Relaxed structures from a DFT study of an adlayer of atomic F on Co(0001)

They can include metastable forms and reference structures, such as a clean host or a free molecule. Learned potentials proposed many of the starting structures, and made any amorphous part.

A slab (Co64F10, net moment 109.4 μB), relaxed in rev-vdW-DF2 with the first 32 atoms held:
74
Lattice="9.913 0 0 -4.9565 8.5849 0 0 0 20" pbc="T T F"
Co 0 1.431 6
Co 2.478 1.431 6
Co 4.957 1.431 6
Co 7.435 1.431 6
Co -1.239 3.577 6
Co 1.239 3.577 6
Co 3.717 3.577 6
Co 6.196 3.577 6
Co -2.478 5.723 6
Co 0 5.723 6
Co 2.478 5.723 6
Co 4.957 5.723 6
Co -3.717 7.87 6
Co -1.239 7.87 6
Co 1.239 7.87 6
Co 3.717 7.87 6
Co 1.239 0.715 8.001
Co 3.717 0.715 8.001
Co 6.196 0.715 8.001
Co 8.674 0.715 8.001
Co 0 2.862 8.001
Co 2.478 2.862 8.001
Co 4.957 2.862 8.001
Co 7.435 2.862 8.001
Co -1.239 5.008 8.001
Co 1.239 5.008 8.001
Co 3.717 5.008 8.001
Co 6.196 5.008 8.001
Co -2.478 7.154 8.001
Co 0 7.154 8.001
Co 2.478 7.154 8.001
Co 4.957 7.154 8.001
Co 0.004 1.449 10.019
Co 2.49 1.429 9.98
Co 4.963 1.434 10.012
Co 7.423 1.442 10.036
Co 1.231 3.573 10.022
Co 3.729 3.594 10.008
Co -0.012 5.732 10.017
Co 2.475 5.729 9.994
Co -3.723 7.859 10.015
Co -1.237 7.857 10.009
Co 1.227 7.865 10
Co 3.712 7.874 10.003
Co -1.239 3.563 10.095
Co 6.197 3.585 10.096
Co -2.486 5.708 10.062
Co 4.95 5.73 10.095
Co 1.246 0.723 11.906
Co 3.703 0.742 11.909
Co 8.72 0.736 11.906
Co 2.511 2.836 11.911
Co 1.243 4.99 11.899
Co 2.498 7.146 11.944
Co 6.209 0.723 11.974
Co 4.916 2.801 12.029
Co -1.21 4.988 12.027
Co 3.635 4.994 12.046
Co -0.031 7.115 12.02
Co -2.498 7.157 11.984
Co 4.939 7.242 12.08
Co 7.436 2.808 12.207
Co 6.219 5.039 12.158
Co 0.08 2.848 12.251
F 4.789 4.216 13.448
F 1.265 7.807 13.377
F -1.313 8.046 13.395
F 8.742 1.832 13.528
F 1.561 1.981 13.464
F 6.04 1.967 13.502
F -2.368 4.34 13.526
F 0.271 4.49 13.509
F 3.606 6.516 13.456
F -3.694 6.673 13.499

A slab (Co64F10, net moment 109.6 μB), relaxed in rev-vdW-DF2 with the first 32 atoms held:
74
Lattice="9.913 0 0 -4.9565 8.5849 0 0 0 20" pbc="T T F"
Co 0 1.431 6
Co 2.478 1.431 6
Co 4.957 1.431 6
Co 7.435 1.431 6
Co -1.239 3.577 6
Co 1.239 3.577 6
Co 3.717 3.577 6
Co 6.196 3.577 6
Co -2.478 5.723 6
Co 0 5.723 6
Co 2.478 5.723 6
Co 4.957 5.723 6
Co -3.717 7.87 6
Co -1.239 7.87 6
Co 1.239 7.87 6
Co 3.717 7.87 6
Co 1.239 0.715 8.001
Co 3.717 0.715 8.001
Co 6.196 0.715 8.001
Co 8.674 0.715 8.001
Co 0 2.862 8.001
Co 2.478 2.862 8.001
Co 4.957 2.862 8.001
Co 7.435 2.862 8.001
Co -1.239 5.008 8.001
Co 1.239 5.008 8.001
Co 3.717 5.008 8.001
Co 6.196 5.008 8.001
Co -2.478 7.154 8.001
Co 0 7.154 8.001
Co 2.478 7.154 8.001
Co 4.957 7.154 8.001
Co 2.465 1.432 10.038
Co 4.957 1.432 10.021
Co 7.431 1.433 10.034
Co -1.24 3.577 10.022
Co 1.23 3.566 10.031
Co 6.195 3.572 10.037
Co -2.48 5.723 10.018
Co -0.003 5.73 10.026
Co 2.485 5.73 10.045
Co 4.941 5.729 10.037
Co -3.717 7.879 10.033
Co -1.238 7.868 10.031
Co 1.23 7.868 9.991
Co 3.709 7.874 10.011
Co 0.015 1.43 10.053
Co 3.713 3.584 10.06
Co 3.726 0.746 11.918
Co 8.669 0.712 11.93
Co 1.246 4.977 11.915
Co 6.17 5.011 11.922
Co 6.2 0.739 11.995
Co 7.406 2.842 12.028
Co -0.004 2.877 12.028
Co 2.481 2.888 12.025
Co 4.976 2.858 12.029
Co -1.242 5.047 12.003
Co -2.45 7.105 11.995
Co -0.03 7.141 12.011
Co 4.915 7.146 11.979
Co 2.498 7.186 11.988
Co 1.26 0.722 12.141
Co 3.678 5.022 12.23
F -0.169 1.362 13.444
F -1.282 3.668 13.426
F -3.695 7.697 13.418
F 1.214 7.86 13.41
F 2.733 1.441 13.467
F 6.218 2.049 13.495
F 2.197 4.292 13.518
F 5.149 4.393 13.483
F -1.219 6.455 13.496
F 3.679 6.633 13.506

A slab (Co64F10, net moment 109.3 μB), relaxed in rev-vdW-DF2 with the first 32 atoms held:
74
Lattice="9.913 0 0 -4.9565 8.5849 0 0 0 20" pbc="T T F"
Co 0 1.431 6
Co 2.478 1.431 6
Co 4.957 1.431 6
Co 7.435 1.431 6
Co -1.239 3.577 6
Co 1.239 3.577 6
Co 3.717 3.577 6
Co 6.196 3.577 6
Co -2.478 5.723 6
Co 0 5.723 6
Co 2.478 5.723 6
Co 4.957 5.723 6
Co -3.717 7.87 6
Co -1.239 7.87 6
Co 1.239 7.87 6
Co 3.717 7.87 6
Co 1.239 0.715 8.001
Co 3.717 0.715 8.001
Co 6.196 0.715 8.001
Co 8.674 0.715 8.001
Co 0 2.862 8.001
Co 2.478 2.862 8.001
Co 4.957 2.862 8.001
Co 7.435 2.862 8.001
Co -1.239 5.008 8.001
Co 1.239 5.008 8.001
Co 3.717 5.008 8.001
Co 6.196 5.008 8.001
Co -2.478 7.154 8.001
Co 0 7.154 8.001
Co 2.478 7.154 8.001
Co 4.957 7.154 8.001
Co 4.953 1.439 9.989
Co 7.44 1.433 10.02
Co -1.242 3.584 10.046
Co 3.717 3.577 10.046
Co 6.19 3.58 10.044
Co -2.482 5.724 10.043
Co -0.008 5.721 9.99
Co 2.469 5.719 10.02
Co 4.954 5.726 10.045
Co -3.725 7.871 10.046
Co -1.247 7.878 10.02
Co 1.235 7.872 9.979
Co 3.719 7.869 9.989
Co -0.003 1.423 10.061
Co 2.482 1.439 10.062
Co 1.226 3.582 10.062
Co 6.191 0.7 11.904
Co 0.014 7.162 11.903
Co 2.463 7.166 11.903
Co 1.294 0.728 12.045
Co 3.754 0.709 12.015
Co 8.646 0.686 12.014
Co -0.02 2.806 12.043
Co 4.958 2.826 12.014
Co 2.44 2.906 12.043
Co 7.463 2.867 12.015
Co -1.214 5.031 12.011
Co 1.226 5.046 12.018
Co 3.704 4.981 12.015
Co -2.498 7.177 12.013
Co 4.922 7.168 12.016
Co 6.196 5.007 12.128
F 5.15 1.328 13.446
F -0.007 5.939 13.443
F 3.536 7.752 13.444
F 8.538 1.988 13.478
F 1.235 2.149 13.477
F 4.918 4.157 13.468
F -2.344 4.332 13.468
F 2.405 4.483 13.48
F 6.094 6.538 13.469
F -2.284 8.556 13.476

A slab (Co64F10, net moment 109.7 μB), relaxed in rev-vdW-DF2 with the first 32 atoms held:
74
Lattice="9.913 0 0 -4.9565 8.5849 0 0 0 20" pbc="T T F"
Co 0 1.431 6
Co 2.478 1.431 6
Co 4.957 1.431 6
Co 7.435 1.431 6
Co -1.239 3.577 6
Co 1.239 3.577 6
Co 3.717 3.577 6
Co 6.196 3.577 6
Co -2.478 5.723 6
Co 0 5.723 6
Co 2.478 5.723 6
Co 4.957 5.723 6
Co -3.717 7.87 6
Co -1.239 7.87 6
Co 1.239 7.87 6
Co 3.717 7.87 6
Co 1.239 0.715 8.001
Co 3.717 0.715 8.001
Co 6.196 0.715 8.001
Co 8.674 0.715 8.001
Co 0 2.862 8.001
Co 2.478 2.862 8.001
Co 4.957 2.862 8.001
Co 7.435 2.862 8.001
Co -1.239 5.008 8.001
Co 1.239 5.008 8.001
Co 3.717 5.008 8.001
Co 6.196 5.008 8.001
Co -2.478 7.154 8.001
Co 0 7.154 8.001
Co 2.478 7.154 8.001
Co 4.957 7.154 8.001
Co 0 1.433 10.039
Co 4.94 1.436 10.031
Co 7.445 1.441 10.024
Co 1.225 3.58 10.044
Co 6.193 3.579 10.039
Co -2.482 5.709 10.032
Co -0.012 5.719 10.014
Co 2.472 5.718 10.031
Co 4.957 5.719 10.044
Co -3.729 7.871 10.026
Co -1.237 7.876 10.035
Co 1.229 7.866 9.983
Co 3.727 7.884 10.024
Co 2.482 1.433 10.061
Co -1.242 3.583 10.051
Co 3.714 3.588 10.056
Co 6.209 0.702 11.899
Co -2.495 7.142 11.918
Co 2.463 7.173 11.897
Co 1.287 0.684 12.009
Co 8.638 0.725 12.041
Co 0.043 2.838 12.006
Co 4.925 2.813 12.002
Co 7.413 2.808 12.013
Co 2.472 2.907 12.019
Co 1.28 5.014 12.013
Co 3.674 5.021 12.043
Co 6.22 5.022 12.035
Co -1.261 5.056 12.021
Co 0.034 7.19 11.98
Co 4.96 7.157 12.017
Co 3.729 0.65 12.206
F 0.109 1.39 13.435
F 6.153 3.469 13.419
F -1.216 3.584 13.385
F 0.02 5.831 13.415
F 5.008 5.771 13.439
F 3.47 7.859 13.421
F 5.271 0.021 13.482
F 3.664 2.183 13.484
F 2.431 4.444 13.523
F -2.551 8.292 13.507

A slab (Co64F12, net moment 110.3 μB), relaxed in rev-vdW-DF2 with the first 32 atoms held:
76
Lattice="9.913 0 0 -4.9565 8.5849 0 0 0 20" pbc="T T F"
Co 0 1.431 6
Co 2.478 1.431 6
Co 4.957 1.431 6
Co 7.435 1.431 6
Co -1.239 3.577 6
Co 1.239 3.577 6
Co 3.717 3.577 6
Co 6.196 3.577 6
Co -2.478 5.723 6
Co 0 5.723 6
Co 2.478 5.723 6
Co 4.957 5.723 6
Co -3.717 7.87 6
Co -1.239 7.87 6
Co 1.239 7.87 6
Co 3.717 7.87 6
Co 1.239 0.715 8.001
Co 3.717 0.715 8.001
Co 6.196 0.715 8.001
Co 8.674 0.715 8.001
Co 0 2.862 8.001
Co 2.478 2.862 8.001
Co 4.957 2.862 8.001
Co 7.435 2.862 8.001
Co -1.239 5.008 8.001
Co 1.239 5.008 8.001
Co 3.717 5.008 8.001
Co 6.196 5.008 8.001
Co -2.478 7.154 8.001
Co 0 7.154 8.001
Co 2.478 7.154 8.001
Co 4.957 7.154 8.001
Co -0.001 1.438 10.038
Co 2.478 1.431 10.002
Co 4.956 1.438 10.038
Co 7.434 1.431 10.002
Co -1.236 3.575 10.038
Co 1.233 3.575 10.038
Co 3.72 3.575 10.038
Co 6.189 3.575 10.038
Co -2.479 5.73 10.038
Co -0.001 5.724 10.002
Co 2.477 5.73 10.038
Co 4.956 5.724 10.002
Co -3.714 7.868 10.038
Co -1.246 7.867 10.038
Co 1.242 7.868 10.038
Co 3.711 7.867 10.038
Co 1.209 0.697 12.016
Co 3.748 0.698 12.014
Co 6.165 0.697 12.016
Co 8.704 0.698 12.014
Co -0.002 2.862 11.995
Co 2.479 2.897 12.017
Co 4.955 2.862 11.995
Co 7.436 2.897 12.015
Co -1.27 4.99 12.016
Co 1.269 4.991 12.014
Co 3.687 4.99 12.016
Co 6.226 4.991 12.014
Co -2.48 7.155 11.995
Co 0 7.19 12.015
Co 2.477 7.155 11.995
Co 4.958 7.19 12.015
F 2.479 1.43 13.37
F 7.435 1.43 13.37
F 0 5.722 13.37
F 4.958 5.722 13.37
F 4.953 0.001 13.462
F 9.91 0.001 13.462
F 2.475 4.295 13.461
F 7.431 4.293 13.461
F -0.001 2.863 13.754
F 4.956 2.863 13.754
F -2.479 7.156 13.754
F 2.478 7.156 13.754

A slab (Co64F12, net moment 111.4 μB), relaxed in rev-vdW-DF2 with the first 32 atoms held:
76
Lattice="9.913 0 0 -4.9565 8.5849 0 0 0 20" pbc="T T F"
Co 0 1.431 6
Co 2.478 1.431 6
Co 4.957 1.431 6
Co 7.435 1.431 6
Co -1.239 3.577 6
Co 1.239 3.577 6
Co 3.717 3.577 6
Co 6.196 3.577 6
Co -2.478 5.723 6
Co 0 5.723 6
Co 2.478 5.723 6
Co 4.957 5.723 6
Co -3.717 7.87 6
Co -1.239 7.87 6
Co 1.239 7.87 6
Co 3.717 7.87 6
Co 1.239 0.715 8.001
Co 3.717 0.715 8.001
Co 6.196 0.715 8.001
Co 8.674 0.715 8.001
Co 0 2.862 8.001
Co 2.478 2.862 8.001
Co 4.957 2.862 8.001
Co 7.435 2.862 8.001
Co -1.239 5.008 8.001
Co 1.239 5.008 8.001
Co 3.717 5.008 8.001
Co 6.196 5.008 8.001
Co -2.478 7.154 8.001
Co 0 7.154 8.001
Co 2.478 7.154 8.001
Co 4.957 7.154 8.001
Co 0.005 1.426 10.044
Co 2.474 1.429 10.043
Co 4.962 1.441 10.043
Co 7.432 1.432 10.046
Co -1.253 3.572 10.029
Co 1.235 3.575 10
Co 3.727 3.572 10.01
Co 6.19 3.567 10.043
Co -2.479 5.721 10.02
Co -0.011 5.73 10.01
Co 2.477 5.726 10.001
Co 4.956 5.728 10.044
Co -1.238 7.871 10.02
Co 1.236 7.885 10.03
Co 3.725 7.868 10.045
Co -3.724 7.873 10.065
Co 1.245 5.004 11.906
Co 3.689 0.681 11.963
Co 6.194 0.713 12.049
Co 8.728 0.685 11.98
Co 0.046 2.858 11.977
Co 2.415 2.889 11.972
Co 7.437 2.864 12.048
Co -1.236 5.042 12
Co 3.661 5.048 11.973
Co 6.211 5.05 11.963
Co -2.468 7.147 12.026
Co -0.031 7.134 12.001
Co 2.505 7.115 11.977
Co 4.917 2.883 12.062
Co 1.264 0.753 12.207
Co 4.934 7.111 12.21
F 4.841 1.395 13.407
F 7.538 1.371 13.402
F -1.166 3.594 13.377
F 3.551 3.671 13.397
F 6.168 3.693 13.407
F 0.129 5.649 13.392
F 1.26 7.797 13.377
F 9.828 0.049 13.526
F 1.245 2.332 13.51
F -3.59 6.318 13.493
F 3.558 6.339 13.512
F -2.311 8.535 13.492

A slab (Co64F12, net moment 110.8 μB), relaxed in rev-vdW-DF2 with the first 32 atoms held:
76
Lattice="9.913 0 0 -4.9565 8.5849 0 0 0 20" pbc="T T F"
Co 0 1.431 6
Co 2.478 1.431 6
Co 4.957 1.431 6
Co 7.435 1.431 6
Co -1.239 3.577 6
Co 1.239 3.577 6
Co 3.717 3.577 6
Co 6.196 3.577 6
Co -2.478 5.723 6
Co 0 5.723 6
Co 2.478 5.723 6
Co 4.957 5.723 6
Co -3.717 7.87 6
Co -1.239 7.87 6
Co 1.239 7.87 6
Co 3.717 7.87 6
Co 1.239 0.715 8.001
Co 3.717 0.715 8.001
Co 6.196 0.715 8.001
Co 8.674 0.715 8.001
Co 0 2.862 8.001
Co 2.478 2.862 8.001
Co 4.957 2.862 8.001
Co 7.435 2.862 8.001
Co -1.239 5.008 8.001
Co 1.239 5.008 8.001
Co 3.717 5.008 8.001
Co 6.196 5.008 8.001
Co -2.478 7.154 8.001
Co 0 7.154 8.001
Co 2.478 7.154 8.001
Co 4.957 7.154 8.001
Co -1.24 3.578 10.025
Co 1.234 3.576 10.025
Co 3.717 3.578 10.025
Co 6.19 3.576 10.025
Co -2.48 5.714 9.998
Co -0.002 5.717 9.979
Co 2.477 5.714 9.998
Co 4.955 5.717 9.979
Co -3.728 7.88 10.018
Co -1.233 7.879 10.018
Co 1.229 7.88 10.018
Co 3.724 7.879 10.018
Co -0.003 1.428 10.065
Co 2.476 1.436 10.06
Co 4.954 1.428 10.065
Co 7.432 1.436 10.06
Co -2.479 7.151 11.878
Co 2.478 7.151 11.878
Co 0 2.83 11.99
Co 4.957 2.83 11.99
Co -1.259 5.017 11.979
Co 1.257 5.016 11.978
Co 3.697 5.017 11.979
Co 6.213 5.016 11.978
Co -0.001 7.16 11.97
Co 4.955 7.16 11.97
Co 1.266 0.659 12.146
Co 3.691 0.661 12.145
Co 6.223 0.659 12.146
Co 8.648 0.661 12.145
Co 2.481 2.927 12.083
Co 7.438 2.927 12.083
F 0.001 5.702 13.382
F 4.957 5.702 13.382
F -1.226 2.21 13.454
F 1.225 2.21 13.453
F 3.731 2.21 13.454
F 6.181 2.21 13.453
F -2.479 4.567 13.479
F 2.477 4.567 13.479
F -2.482 8.2 13.491
F 2.474 8.2 13.491
F -0.004 8.418 13.485
F 4.952 8.418 13.485

A slab (Co64F12, net moment 111.5 μB), relaxed in rev-vdW-DF2 with the first 32 atoms held:
76
Lattice="9.913 0 0 -4.9565 8.5849 0 0 0 20" pbc="T T F"
Co 0 1.431 6
Co 2.478 1.431 6
Co 4.957 1.431 6
Co 7.435 1.431 6
Co -1.239 3.577 6
Co 1.239 3.577 6
Co 3.717 3.577 6
Co 6.196 3.577 6
Co -2.478 5.723 6
Co 0 5.723 6
Co 2.478 5.723 6
Co 4.957 5.723 6
Co -3.717 7.87 6
Co -1.239 7.87 6
Co 1.239 7.87 6
Co 3.717 7.87 6
Co 1.239 0.715 8.001
Co 3.717 0.715 8.001
Co 6.196 0.715 8.001
Co 8.674 0.715 8.001
Co 0 2.862 8.001
Co 2.478 2.862 8.001
Co 4.957 2.862 8.001
Co 7.435 2.862 8.001
Co -1.239 5.008 8.001
Co 1.239 5.008 8.001
Co 3.717 5.008 8.001
Co 6.196 5.008 8.001
Co -2.478 7.154 8.001
Co 0 7.154 8.001
Co 2.478 7.154 8.001
Co 4.957 7.154 8.001
Co 4.943 1.418 10.027
Co 7.444 1.429 10.035
Co -1.243 3.58 10.038
Co 1.234 3.582 10.039
Co 3.708 3.582 9.989
Co 6.194 3.581 10.005
Co -2.482 5.738 10.025
Co -0.001 5.721 10.033
Co 2.471 5.728 10.039
Co 4.952 5.738 10.005
Co -1.246 7.875 10.036
Co 1.239 7.882 10.025
Co 3.727 7.872 10.048
Co 0 1.425 10.052
Co 2.471 1.417 10.053
Co -3.725 7.872 10.071
Co 4.95 2.878 11.894
Co 6.187 0.724 12
Co 0.004 2.91 11.992
Co 2.497 2.904 11.972
Co 7.406 2.911 11.999
Co 3.705 4.942 11.964
Co -1.267 4.995 12.019
Co 6.218 4.959 11.966
Co -2.442 7.108 12.004
Co 0.041 7.13 11.978
Co 2.429 7.155 11.977
Co 1.232 0.723 12.072
Co 3.744 0.71 12.099
Co 8.667 0.724 12.068
Co 4.953 7.108 12.066
Co 1.273 5.02 12.191
F 2.486 1.548 13.413
F 7.388 1.504 13.403
F -0.013 1.559 13.429
F 4.977 1.661 13.408
F 4.947 5.512 13.392
F -1.138 7.724 13.436
F -3.658 7.763 13.424
F 3.619 7.784 13.417
F 2.616 4.225 13.498
F -0.061 4.275 13.477
F 7.33 4.309 13.48
F 1.255 6.583 13.499

A slab (Co64F13, net moment 111.9 μB), relaxed in rev-vdW-DF2 with the first 32 atoms held:
77
Lattice="9.913 0 0 -4.9565 8.5849 0 0 0 20" pbc="T T F"
Co 0 1.431 6
Co 2.478 1.431 6
Co 4.957 1.431 6
Co 7.435 1.431 6
Co -1.239 3.577 6
Co 1.239 3.577 6
Co 3.717 3.577 6
Co 6.196 3.577 6
Co -2.478 5.723 6
Co 0 5.723 6
Co 2.478 5.723 6
Co 4.957 5.723 6
Co -3.717 7.87 6
Co -1.239 7.87 6
Co 1.239 7.87 6
Co 3.717 7.87 6
Co 1.239 0.715 8.001
Co 3.717 0.715 8.001
Co 6.196 0.715 8.001
Co 8.674 0.715 8.001
Co 0 2.862 8.001
Co 2.478 2.862 8.001
Co 4.957 2.862 8.001
Co 7.435 2.862 8.001
Co -1.239 5.008 8.001
Co 1.239 5.008 8.001
Co 3.717 5.008 8.001
Co 6.196 5.008 8.001
Co -2.478 7.154 8.001
Co 0 7.154 8.001
Co 2.478 7.154 8.001
Co 4.957 7.154 8.001
Co -0.005 1.428 10.004
Co 2.481 1.434 10.035
Co 4.954 1.434 10.035
Co 7.44 1.428 10.004
Co -1.239 3.594 10.012
Co 1.244 3.578 10.035
Co 3.717 3.577 10.046
Co 6.191 3.578 10.035
Co -2.47 5.728 10.047
Co -0.008 5.728 10.047
Co 2.48 5.719 10.035
Co 4.955 5.719 10.035
Co -3.703 7.861 10.012
Co -1.239 7.86 10.048
Co 1.225 7.861 10.012
Co 3.717 7.876 10.003
Co 8.674 0.715 11.97
Co 1.206 0.753 11.97
Co 3.718 0.76 11.972
Co 6.229 0.753 11.969
Co 0.016 2.814 11.97
Co 7.419 2.814 11.97
Co 1.278 4.986 11.972
Co 6.157 4.986 11.972
Co 2.528 7.165 11.969
Co 4.906 7.165 11.969
Co -1.239 4.989 12.06
Co -2.496 7.165 12.061
Co 0.018 7.164 12.061
Co 2.451 2.846 12.159
Co 4.984 2.846 12.159
Co 3.718 5.04 12.159
F -1.239 3.442 13.368
F -2.577 5.666 13.407
F 0.099 5.665 13.408
F -3.835 7.937 13.368
F 1.356 7.937 13.368
F -1.24 7.983 13.408
F 3.717 2.026 13.5
F 1.108 2.07 13.468
F 6.327 2.07 13.468
F 2.375 4.352 13.5
F 5.06 4.353 13.5
F 3.717 6.591 13.468
F 8.674 0.716 13.73

A slab (Co64F13, net moment 111.9 μB), relaxed in rev-vdW-DF2 with the first 32 atoms held:
77
Lattice="9.913 0 0 -4.9565 8.5849 0 0 0 20" pbc="T T F"
Co 0 1.431 6
Co 2.478 1.431 6
Co 4.957 1.431 6
Co 7.435 1.431 6
Co -1.239 3.577 6
Co 1.239 3.577 6
Co 3.717 3.577 6
Co 6.196 3.577 6
Co -2.478 5.723 6
Co 0 5.723 6
Co 2.478 5.723 6
Co 4.957 5.723 6
Co -3.717 7.87 6
Co -1.239 7.87 6
Co 1.239 7.87 6
Co 3.717 7.87 6
Co 1.239 0.715 8.001
Co 3.717 0.715 8.001
Co 6.196 0.715 8.001
Co 8.674 0.715 8.001
Co 0 2.862 8.001
Co 2.478 2.862 8.001
Co 4.957 2.862 8.001
Co 7.435 2.862 8.001
Co -1.239 5.008 8.001
Co 1.239 5.008 8.001
Co 3.717 5.008 8.001
Co 6.196 5.008 8.001
Co -2.478 7.154 8.001
Co 0 7.154 8.001
Co 2.478 7.154 8.001
Co 4.957 7.154 8.001
Co -0.008 1.429 10.004
Co 2.479 1.435 10.035
Co 4.951 1.435 10.035
Co 7.437 1.429 10.003
Co -1.241 3.594 10.012
Co 1.242 3.579 10.035
Co 3.715 3.578 10.046
Co 6.189 3.58 10.035
Co -2.471 5.728 10.047
Co -0.01 5.729 10.048
Co 2.478 5.72 10.035
Co 4.953 5.72 10.036
Co -3.704 7.862 10.012
Co -1.24 7.861 10.047
Co 1.223 7.862 10.012
Co 3.715 7.877 10.004
Co 8.673 0.717 11.971
Co 1.205 0.754 11.97
Co 3.716 0.761 11.973
Co 6.229 0.754 11.969
Co 0.015 2.815 11.969
Co 7.419 2.814 11.969
Co 1.277 4.987 11.972
Co 6.156 4.987 11.973
Co 2.528 7.165 11.969
Co 4.906 7.166 11.97
Co -1.24 4.989 12.061
Co -2.497 7.166 12.06
Co 0.017 7.165 12.061
Co 2.452 2.845 12.159
Co 4.985 2.846 12.157
Co 3.719 5.041 12.16
F -1.239 3.442 13.367
F -2.577 5.668 13.408
F 0.099 5.667 13.409
F -3.834 7.938 13.368
F 1.357 7.938 13.367
F -1.24 7.984 13.407
F 3.717 2.027 13.5
F 1.105 2.072 13.467
F 6.325 2.072 13.468
F 2.374 4.353 13.499
F 5.06 4.353 13.5
F 3.715 6.593 13.468
F 8.673 0.715 13.731

A slab (Co64F13, net moment 111.7 μB), relaxed in rev-vdW-DF2 with the first 32 atoms held:
77
Lattice="9.913 0 0 -4.9565 8.5849 0 0 0 20" pbc="T T F"
Co 0 1.431 6
Co 2.478 1.431 6
Co 4.957 1.431 6
Co 7.435 1.431 6
Co -1.239 3.577 6
Co 1.239 3.577 6
Co 3.717 3.577 6
Co 6.196 3.577 6
Co -2.478 5.723 6
Co 0 5.723 6
Co 2.478 5.723 6
Co 4.957 5.723 6
Co -3.717 7.87 6
Co -1.239 7.87 6
Co 1.239 7.87 6
Co 3.717 7.87 6
Co 1.239 0.715 8.001
Co 3.717 0.715 8.001
Co 6.196 0.715 8.001
Co 8.674 0.715 8.001
Co 0 2.862 8.001
Co 2.478 2.862 8.001
Co 4.957 2.862 8.001
Co 7.435 2.862 8.001
Co -1.239 5.008 8.001
Co 1.239 5.008 8.001
Co 3.717 5.008 8.001
Co 6.196 5.008 8.001
Co -2.478 7.154 8.001
Co 0 7.154 8.001
Co 2.478 7.154 8.001
Co 4.957 7.154 8.001
Co 0 1.431 10.048
Co 2.481 1.432 10.018
Co 4.957 1.435 10.023
Co 7.432 1.431 10.018
Co -1.241 3.579 10.017
Co 1.241 3.579 10.018
Co 3.724 3.581 10.033
Co 6.189 3.581 10.033
Co -2.481 5.721 10.022
Co 0 5.739 10.007
Co 2.482 5.722 10.023
Co 4.956 5.716 10.034
Co -3.717 7.867 10.017
Co -1.226 7.862 10.007
Co 1.226 7.862 10.008
Co 3.716 7.867 10.018
Co 1.242 0.715 12.005
Co 3.693 0.731 11.954
Co 6.221 0.731 11.955
Co 8.672 0.715 12.006
Co 0 2.864 12.007
Co -1.24 4.978 11.954
Co 1.24 4.979 11.954
Co -2.505 7.168 11.954
Co 2.504 7.168 11.954
Co 4.957 2.815 12.097
Co 2.481 2.862 12.094
Co 7.432 2.862 12.094
Co 3.678 5.031 12.097
Co 6.234 5.031 12.096
Co 4.956 7.149 12.094
Co 0 7.153 12.087
F 0 0.018 13.429
F -1.223 2.138 13.431
F 1.224 2.137 13.431
F 4.956 4.292 13.449
F 0 5.603 13.396
F -1.343 7.929 13.395
F 1.34 7.928 13.395
F 3.704 1.989 13.463
F 6.209 1.988 13.464
F -2.337 4.359 13.462
F 2.336 4.359 13.462
F -3.589 6.529 13.463
F 3.588 6.529 13.464

A slab (Co64F16, net moment 116 μB), relaxed in rev-vdW-DF2 with the first 32 atoms held:
80
Lattice="9.913 0 0 -4.9565 8.5849 0 0 0 20" pbc="T T F"
Co 0 1.431 6
Co 2.478 1.431 6
Co 4.957 1.431 6
Co 7.435 1.431 6
Co -1.239 3.577 6
Co 1.239 3.577 6
Co 3.717 3.577 6
Co 6.196 3.577 6
Co -2.478 5.723 6
Co 0 5.723 6
Co 2.478 5.723 6
Co 4.957 5.723 6
Co -3.717 7.87 6
Co -1.239 7.87 6
Co 1.239 7.87 6
Co 3.717 7.87 6
Co 1.239 0.715 8.001
Co 3.717 0.715 8.001
Co 6.196 0.715 8.001
Co 8.674 0.715 8.001
Co 0 2.862 8.001
Co 2.478 2.862 8.001
Co 4.957 2.862 8.001
Co 7.435 2.862 8.001
Co -1.239 5.008 8.001
Co 1.239 5.008 8.001
Co 3.717 5.008 8.001
Co 6.196 5.008 8.001
Co -2.478 7.154 8.001
Co 0 7.154 8.001
Co 2.478 7.154 8.001
Co 4.957 7.154 8.001
Co 0.001 1.431 10.04
Co 2.479 1.431 10.04
Co 4.957 1.431 10.04
Co 7.436 1.431 10.04
Co -1.238 3.577 10.04
Co 1.24 3.577 10.04
Co 3.718 3.577 10.04
Co 6.197 3.577 10.04
Co -2.477 5.723 10.04
Co 0.001 5.723 10.04
Co 2.479 5.723 10.04
Co 4.957 5.723 10.04
Co -3.717 7.869 10.04
Co -1.238 7.869 10.04
Co 1.24 7.869 10.04
Co 3.718 7.869 10.04
Co 1.24 0.716 12.035
Co 3.718 0.716 12.035
Co 6.196 0.716 12.036
Co 8.674 0.716 12.036
Co 0 2.862 12.036
Co 2.479 2.862 12.036
Co 4.957 2.862 12.036
Co 7.435 2.862 12.036
Co -1.239 5.008 12.036
Co 1.24 5.008 12.036
Co 3.718 5.008 12.036
Co 6.196 5.008 12.036
Co -2.478 7.154 12.036
Co 0 7.154 12.036
Co 2.479 7.154 12.036
Co 4.957 7.154 12.036
F 0.002 1.43 13.409
F 2.481 1.43 13.409
F 4.959 1.43 13.409
F 7.437 1.43 13.409
F -1.237 3.576 13.409
F 1.242 3.576 13.409
F 3.72 3.576 13.409
F 6.198 3.576 13.409
F -2.476 5.722 13.409
F 0.002 5.722 13.409
F 2.481 5.722 13.409
F 4.959 5.722 13.409
F -3.715 7.869 13.409
F -1.237 7.869 13.409
F 1.242 7.869 13.409
F 3.72 7.869 13.409
